Relaxed structures: Im-3m Na(110) on Pnnm Ti2Se(100)

12 cells of Na(110) on 3 of Ti2Se(100), with [1-12] along [001]; the film is strained by +0.4% and +0.0% in the plane and +0.0% along its normal. The learned potential PET-MAD placed the film on the substrate, for up to three pairs of terminations. DFT then relaxed up to 6 Å on each side of the interface, with the rest of the substrate held and the rest of the film rigid, and the same atoms of each slab alone.

The interface (Na48Se36Ti72), relaxed in r2SCAN+rVV10:
156
Lattice="10.2932 0 0 0 14.4875 0 0 0 35.84" pbc="T T F"
Se 1.715 8.29 7.072
Se 5.146 8.29 7.072
Se 8.578 8.29 7.072
Se 3.43 1.246 7.405
Se 6.861 1.246 7.405
Se 10.292 1.246 7.405
Se 1.712 4.906 7.736
Se 5.144 4.906 7.736
Se 8.575 4.906 7.736
Ti 0 9.911 8.027
Ti 3.431 9.911 8.027
Ti 6.862 9.911 8.027
Ti -0.001 6.783 8.414
Ti 3.43 6.783 8.414
Ti 6.861 6.783 8.414
Ti 0.001 13.407 8.774
Ti 3.432 13.407 8.774
Ti 6.863 13.407 8.774
Ti 3.428 3.456 9.009
Ti 6.859 3.456 9.009
Ti 10.29 3.456 9.009
Se 1.716 11.486 9.044
Se 5.147 11.486 9.044
Se 8.578 11.486 9.044
Ti 1.715 1.07 9.164
Ti 5.146 1.07 9.164
Ti 8.577 1.07 9.164
Ti 1.715 8.741 9.715
Ti 5.146 8.741 9.715
Ti 8.577 8.741 9.715
Ti 1.712 5.599 10.341
Ti 5.143 5.599 10.341
Ti 8.574 5.599 10.341
Se 1.713 2.976 10.842
Se 5.144 2.976 10.842
Se 8.575 2.976 10.842
Ti 3.43 10.989 11.027
Ti 6.861 10.989 11.027
Ti 10.292 10.989 11.027
Ti 1.715 13.319 10.988
Ti 5.146 13.319 10.988
Ti 8.577 13.319 10.988
Ti 3.43 1.047 11.403
Ti 6.861 1.047 11.403
Ti 10.292 1.047 11.403
Ti 3.428 7.522 11.692
Ti 6.859 7.522 11.692
Ti 10.29 7.522 11.692
Ti 3.429 4.273 12.238
Ti 6.861 4.273 12.238
Ti 10.292 4.273 12.238
Se 1.714 9.428 12.187
Se 5.146 9.428 12.187
Se 8.577 9.428 12.187
Se 3.43 13.218 12.86
Se 6.859 13.22 12.863
Se 10.29 13.218 12.859
Se 1.711 6.004 12.998
Se 5.145 6.005 13.002
Se 8.575 6.004 13.001
Ti 1.711 11.499 13.631
Ti 5.145 11.496 13.636
Ti 8.57 11.498 13.635
Se 3.432 2.188 13.662
Se 6.861 2.189 13.663
Se 10.29 2.187 13.659
Ti 1.712 0.294 14.105
Ti 5.144 0.293 14.111
Ti 8.575 0.291 14.107
Ti 1.7 8.302 14.565
Ti 5.133 8.303 14.575
Ti 8.578 8.305 14.575
Ti 1.715 3.745 14.836
Ti 5.151 3.757 14.838
Ti 8.578 3.751 14.84
Ti 3.424 6.095 14.907
Ti 6.864 6.105 14.918
Ti 10.288 6.09 14.908
Se 3.429 10.233 15.064
Se 6.854 10.238 15.078
Se 10.279 10.236 15.066
Ti 3.434 12.905 15.477
Ti 6.852 12.901 15.486
Ti 10.28 12.906 15.476
Ti 3.443 1.546 16.119
Ti 10.286 1.538 16.111
Ti 6.856 1.551 16.122
Se 0.001 4.166 16.783
Se 3.438 4.183 16.773
Se 6.869 4.207 16.782
Ti 3.327 8.337 16.849
Ti 6.848 8.323 16.821
Ti 1.708 10.906 16.825
Ti 0.037 8.356 16.872
Ti 5.13 10.854 16.886
Ti 8.569 10.865 16.882
Ti 1.703 6.133 17.081
Ti 5.13 6.175 17.085
Ti 8.616 6.171 17.113
Ti 1.712 14.213 17.231
Ti 5.147 14.217 17.265
Ti 8.563 14.209 17.25
Ti 1.735 2.569 17.863
Ti 5.167 2.617 17.896
Ti 8.564 2.58 17.875
Se 3.407 12.414 18.132
Se 6.845 12.402 18.137
Se 10.291 12.415 18.137
Na 4.644 8.233 19.72
Na 8.073 8.319 19.754
Na 3.46 4.891 19.883
Na 6.936 5.005 19.899
Na 1.019 7.51 19.905
Na 1.625 10.687 19.966
Na 0.046 0.55 20.07
Na 3.462 0.676 20.078
Na 6.918 0.775 20.117
Na 0.03 4.308 20.14
Na 8.536 11.749 20.392
Na 5.031 11.777 20.39
Na 5.24 3.212 22.493
Na 8.706 2.629 22.81
Na 1.908 1.653 22.999
Na 9.063 6.244 22.983
Na 5.657 6.839 22.957
Na 2.615 8.761 22.966
Na 9.525 9.699 23.027
Na 2.24 12.437 22.993
Na 2.125 5.233 23.119
Na 5.544 14.184 23.148
Na 6.043 10.439 23.186
Na 9.058 13.499 23.227
Na 0.521 0.088 26.006
Na 7.383 1.295 26.006
Na 3.952 2.502 26.006
Na 0.521 3.71 26.006
Na 7.383 4.917 26.006
Na 3.952 6.124 26.006
Na 0.521 7.331 26.006
Na 7.383 8.539 26.006
Na 3.952 9.746 26.006
Na 0.521 10.953 26.006
Na 7.383 12.161 26.006
Na 3.952 13.368 26.006
Na 5.667 0.092 28.962
Na 2.236 1.299 28.962
Na 9.098 2.506 28.962
Na 5.667 3.714 28.962
Na 2.236 4.921 28.962
Na 9.098 6.128 28.962
Na 5.667 7.335 28.962
Na 2.236 8.543 28.962
Na 9.098 9.75 28.962
Na 5.667 10.957 28.962
Na 2.236 12.165 28.962
Na 9.098 13.372 28.962

The strained slab of Im-3m Na(110) alone (Na48), relaxed in r2SCAN+rVV10:
48
Lattice="10.2932 0 0 0 14.4875 0 0 0 22.4" pbc="T T F"
Na 0.467 0.161 6.804
Na 7.301 1.327 6.781
Na 3.899 2.515 6.803
Na 0.482 3.777 6.807
Na 7.346 4.941 6.82
Na 7.369 8.552 6.792
Na 3.913 9.758 6.84
Na 0.51 11.031 6.79
Na 7.308 12.182 6.82
Na 3.894 13.363 6.834
Na 3.972 6.159 6.947
Na 0.532 7.365 6.856
Na 5.642 0.071 9.715
Na 2.202 1.299 9.736
Na 9.081 2.524 9.725
Na 5.641 3.695 9.743
Na 9.017 6.159 9.735
Na 5.605 7.335 9.727
Na 9.088 9.775 9.706
Na 5.667 10.922 9.697
Na 2.221 12.175 9.714
Na 9.081 13.384 9.701
Na 2.175 4.94 9.751
Na 2.211 8.588 9.752
Na 0.491 0.096 12.664
Na 7.353 1.303 12.664
Na 3.922 2.51 12.664
Na 0.491 3.718 12.664
Na 7.353 4.925 12.664
Na 3.922 6.132 12.664
Na 0.491 7.34 12.664
Na 7.353 8.547 12.664
Na 3.922 9.754 12.664
Na 0.491 10.961 12.664
Na 7.353 12.169 12.664
Na 3.922 13.376 12.664
Na 5.638 0.1 15.619
Na 2.207 1.307 15.619
Na 9.069 2.514 15.619
Na 5.638 3.722 15.619
Na 2.207 4.929 15.619
Na 9.069 6.136 15.619
Na 5.638 7.344 15.619
Na 2.207 8.551 15.619
Na 9.069 9.758 15.619
Na 5.638 10.966 15.619
Na 2.207 12.173 15.619
Na 9.069 13.38 15.619

The interface (Na48Se36Ti72), relaxed in r2SCAN+rVV10:
156
Lattice="10.2932 0 0 0 14.4875 0 0 0 35.84" pbc="T T F"
Se 1.715 8.318 6.835
Se 5.146 8.318 6.835
Se 8.577 8.318 6.835
Se 1.713 4.932 7.497
Se 5.144 4.932 7.497
Se 8.575 4.932 7.497
Ti 3.43 9.937 7.808
Ti 6.861 9.937 7.808
Ti 10.292 9.937 7.808
Ti 3.43 6.818 8.169
Ti 6.861 6.818 8.169
Ti 10.292 6.818 8.169
Ti 3.429 13.472 8.632
Ti 6.86 13.472 8.632
Ti 10.291 13.472 8.632
Ti 1.715 1.139 8.808
Ti 5.146 1.139 8.808
Ti 8.577 1.139 8.808
Se 1.715 11.508 8.829
Se 5.146 11.508 8.829
Se 8.577 11.508 8.829
Ti 3.429 3.616 8.877
Ti 6.86 3.616 8.877
Ti 10.291 3.616 8.877
Ti 1.715 8.758 9.481
Ti 5.146 8.758 9.481
Ti 8.577 8.758 9.481
Ti 1.713 5.609 10.101
Ti 5.144 5.609 10.101
Ti 8.575 5.609 10.101
Se 1.713 2.973 10.617
Se 5.144 2.973 10.617
Se 8.575 2.973 10.617
Ti 3.43 10.994 10.793
Ti 6.861 10.994 10.793
Ti 10.292 10.994 10.793
Ti 1.715 13.351 10.755
Ti 5.146 13.351 10.755
Ti 8.577 13.351 10.755
Ti 0.001 1.061 11.077
Ti 3.432 1.061 11.077
Ti 6.863 1.061 11.077
Ti 3.428 7.533 11.459
Ti 6.859 7.533 11.459
Ti 10.29 7.533 11.459
Se 1.714 9.433 11.95
Se 5.145 9.433 11.95
Se 8.576 9.433 11.95
Ti -0.001 4.272 12.022
Ti 3.43 4.272 12.022
Ti 6.861 4.272 12.022
Se 0 13.243 12.616
Se 3.431 13.243 12.616
Se 6.862 13.243 12.616
Se 1.716 6 12.733
Se 5.147 6 12.733
Se 8.578 6 12.733
Se 0.001 2.162 13.415
Se 3.43 2.161 13.418
Se 6.863 2.162 13.414
Ti 1.714 11.511 13.376
Ti 5.145 11.51 13.377
Ti 8.577 11.507 13.379
Ti 1.716 0.293 13.918
Ti 5.144 0.294 13.916
Ti 8.578 0.292 13.924
Ti 1.723 8.308 14.31
Ti 5.136 8.304 14.308
Ti 8.57 8.307 14.319
Ti 5.145 3.746 14.547
Ti 8.584 3.764 14.537
Ti 1.716 3.748 14.554
Ti 0.006 6.137 14.634
Ti 3.427 6.108 14.633
Ti 6.86 6.13 14.623
Se 0 10.23 14.797
Se 3.422 10.233 14.789
Se 6.861 10.222 14.796
Ti 0.006 12.878 15.258
Ti 3.422 12.892 15.258
Ti 6.858 12.876 15.251
Ti 3.428 1.572 15.913
Ti 6.868 1.575 15.901
Ti 10.286 1.576 15.904
Se 6.88 4.279 16.426
Se 10.29 4.296 16.441
Se 3.43 4.224 16.461
Ti 0.022 8.336 16.565
Ti 6.752 8.343 16.614
Ti 3.474 8.356 16.602
Ti 1.717 10.816 16.602
Ti 5.134 10.842 16.563
Ti 8.578 10.794 16.599
Ti 5.124 6.155 16.824
Ti 8.573 6.239 16.822
Ti 1.768 6.191 16.875
Ti 1.707 14.132 17.113
Ti 5.147 14.129 17.081
Ti 8.573 14.109 17.063
Ti 1.64 2.809 17.634
Ti 5.227 2.806 17.624
Ti 8.581 2.834 17.625
Se 6.855 12.245 17.906
Se 10.282 12.245 17.909
Se 3.442 12.283 17.915
Se 6.884 1.07 18.541
Se 10.238 1.083 18.541
Se 3.429 1.182 18.564
Na 1.407 8.521 19.49
Na 8.297 8.645 19.482
Na 6.989 5.385 19.653
Na 4.463 7.495 19.659
Na 0.132 5.258 19.755
Na 5.175 10.656 19.849
Na 3.563 4.2 20.148
Na 1.733 12.049 20.308
Na 8.52 13.011 20.282
Na 5.047 14.324 20.57
Na 8.294 2.222 20.813
Na 1.566 1.272 20.856
Na 6.474 8.217 22.901
Na 3.104 9.584 22.94
Na 9.898 7.105 22.95
Na 9.94 10.638 22.993
Na 6.575 4.581 23.105
Na 3.087 6.002 23.103
Na 6.54 11.82 23.155
Na 10.272 3.538 23.255
Na 3.18 13.159 23.345
Na 10.053 14.225 23.344
Na 3.455 2.315 23.386
Na 6.707 0.863 23.472
Na 1.486 1.033 26.143
Na 8.348 2.24 26.143
Na 4.917 3.448 26.143
Na 1.486 4.655 26.143
Na 8.348 5.862 26.143
Na 4.917 7.069 26.143
Na 1.486 8.277 26.143
Na 8.348 9.484 26.143
Na 4.917 10.691 26.143
Na 1.486 11.899 26.143
Na 8.348 13.106 26.143
Na 4.917 14.313 26.143
Na 6.633 1.037 29.098
Na 3.202 2.244 29.098
Na 10.064 3.452 29.098
Na 6.633 4.659 29.098
Na 3.202 5.866 29.098
Na 10.064 7.074 29.098
Na 6.633 8.281 29.098
Na 3.202 9.488 29.098
Na 10.064 10.695 29.098
Na 6.633 11.903 29.098
Na 3.202 13.11 29.098
Na 10.064 14.317 29.098

The interface (Na48Se36Ti72), relaxed in r2SCAN+rVV10:
156
Lattice="10.2932 0 0 0 14.4875 0 0 0 35.84" pbc="T T F"
Se 3.429 2.146 7.092
Se 6.86 2.146 7.092
Se 10.291 2.146 7.092
Ti 1.714 11.96 7.363
Ti 5.145 11.96 7.363
Ti 8.576 11.96 7.363
Ti 1.713 0.341 7.917
Ti 5.144 0.341 7.917
Ti 8.575 0.341 7.917
Ti 1.712 8.312 8.186
Ti 5.143 8.312 8.186
Ti 8.575 8.312 8.186
Ti 1.714 3.584 8.378
Ti 5.145 3.584 8.378
Ti 8.576 3.584 8.378
Ti 3.428 6.144 8.378
Ti 6.859 6.144 8.378
Ti 10.29 6.144 8.378
Se 3.429 10.303 8.36
Se 6.861 10.303 8.36
Se 10.292 10.303 8.36
Ti 3.429 12.963 9.078
Ti 6.86 12.963 9.078
Ti 10.291 12.963 9.078
Ti 0 1.626 9.706
Ti 3.431 1.626 9.706
Ti 6.862 1.626 9.706
Se -0.001 4.266 10.143
Se 3.43 4.266 10.143
Se 6.861 4.266 10.143
Ti -0.001 8.395 10.301
Ti 3.43 8.395 10.301
Ti 6.861 8.395 10.301
Ti 1.715 10.745 10.34
Ti 5.146 10.745 10.34
Ti 8.577 10.745 10.34
Ti 1.716 6.179 10.639
Ti 5.147 6.179 10.639
Ti 8.578 6.179 10.639
Ti 1.714 14.195 11.063
Ti 5.145 14.195 11.063
Ti 8.576 14.195 11.063
Se 3.43 12.292 11.535
Se 6.861 12.292 11.535
Se 10.292 12.292 11.535
Ti 1.716 2.979 11.581
Ti 5.147 2.979 11.581
Ti 8.578 2.979 11.581
Se 1.716 8.482 12.194
Se 5.147 8.482 12.194
Se 8.578 8.482 12.194
Se 0 1.244 12.302
Se 3.431 1.244 12.302
Se 6.862 1.244 12.302
Se 1.716 5.083 12.979
Se 5.146 5.083 12.98
Se 8.578 5.083 12.976
Ti 0 10.217 12.979
Ti 3.431 10.216 12.978
Ti 6.862 10.218 12.979
Ti 0.001 6.944 13.499
Ti 3.431 6.944 13.495
Ti 6.861 6.944 13.498
Ti 0.005 13.427 13.861
Ti 3.432 13.424 13.858
Ti 6.858 13.426 13.86
Ti 0.001 3.481 14.099
Ti 3.432 3.487 14.105
Ti 6.864 3.482 14.098
Ti 1.72 1.131 14.178
Ti 5.143 1.13 14.179
Ti 8.577 1.121 14.174
Se 1.716 11.489 14.395
Se 5.145 11.489 14.395
Se 8.579 11.493 14.398
Ti 1.717 8.841 14.846
Ti 5.144 8.841 14.843
Ti 8.578 8.85 14.845
Ti 1.707 5.647 15.486
Ti 8.579 5.646 15.478
Ti 5.152 5.651 15.487
Se 8.58 2.946 15.981
Se 1.713 2.975 15.995
Se 5.155 2.977 15.993
Ti 0.004 10.963 16.217
Ti 3.429 10.954 16.214
Ti 6.86 10.964 16.214
Ti 1.723 13.355 16.155
Ti 5.146 13.354 16.157
Ti 8.583 13.363 16.154
Ti 0.022 1.052 16.404
Ti 3.437 1.071 16.446
Ti 6.845 1.055 16.415
Ti 6.864 7.617 16.649
Ti 3.428 7.595 16.66
Ti 10.289 7.617 16.651
Ti 3.436 4.409 17.196
Ti 6.906 4.4 17.208
Ti 10.253 4.385 17.224
Se 1.716 9.442 17.521
Se 5.142 9.444 17.509
Se 8.574 9.483 17.526
Se 3.433 13.103 17.977
Se 0.006 13.172 17.973
Se 6.872 13.156 17.97
Se 1.686 6.084 18.139
Se 8.57 6.169 18.11
Se 5.153 6.09 18.151
Na 8.602 1.259 19.367
Na 5.143 0.498 19.469
Na 1.721 0.566 19.497
Na 1.739 11.446 19.676
Na 5.173 11.437 19.652
Na 8.611 11.639 19.697
Na 6.604 8.097 19.916
Na 10.053 8.154 19.916
Na 3.173 7.791 19.997
Na 5.398 3.751 20.123
Na 1.912 3.889 20.196
Na 8.817 4.604 20.478
Na 7.139 0.147 22.707
Na 0.278 13.466 22.747
Na 3.754 1.763 22.789
Na 3.785 12.658 22.828
Na 0.268 2.493 22.883
Na 4.054 5.443 22.925
Na 0.523 9.887 22.895
Na 7.287 10.941 22.9
Na 0.657 6.208 22.954
Na 7.523 7.292 23.048
Na 4.062 9.088 22.954
Na 7.205 3.662 23.174
Na 2.158 0.294 25.891
Na 9.02 1.502 25.891
Na 5.589 2.709 25.891
Na 2.158 3.916 25.891
Na 9.02 5.123 25.891
Na 5.589 6.331 25.891
Na 2.158 7.538 25.891
Na 9.02 8.745 25.891
Na 5.589 9.953 25.891
Na 2.158 11.16 25.891
Na 9.02 12.367 25.891
Na 5.589 13.575 25.891
Na 7.305 0.298 28.846
Na 3.874 1.506 28.846
Na 0.443 2.713 28.846
Na 7.305 3.92 28.846
Na 3.874 5.128 28.846
Na 0.443 6.335 28.846
Na 7.305 7.542 28.846
Na 3.874 8.749 28.846
Na 0.443 9.957 28.846
Na 7.305 11.164 28.846
Na 3.874 12.371 28.846
Na 0.443 13.578 28.846
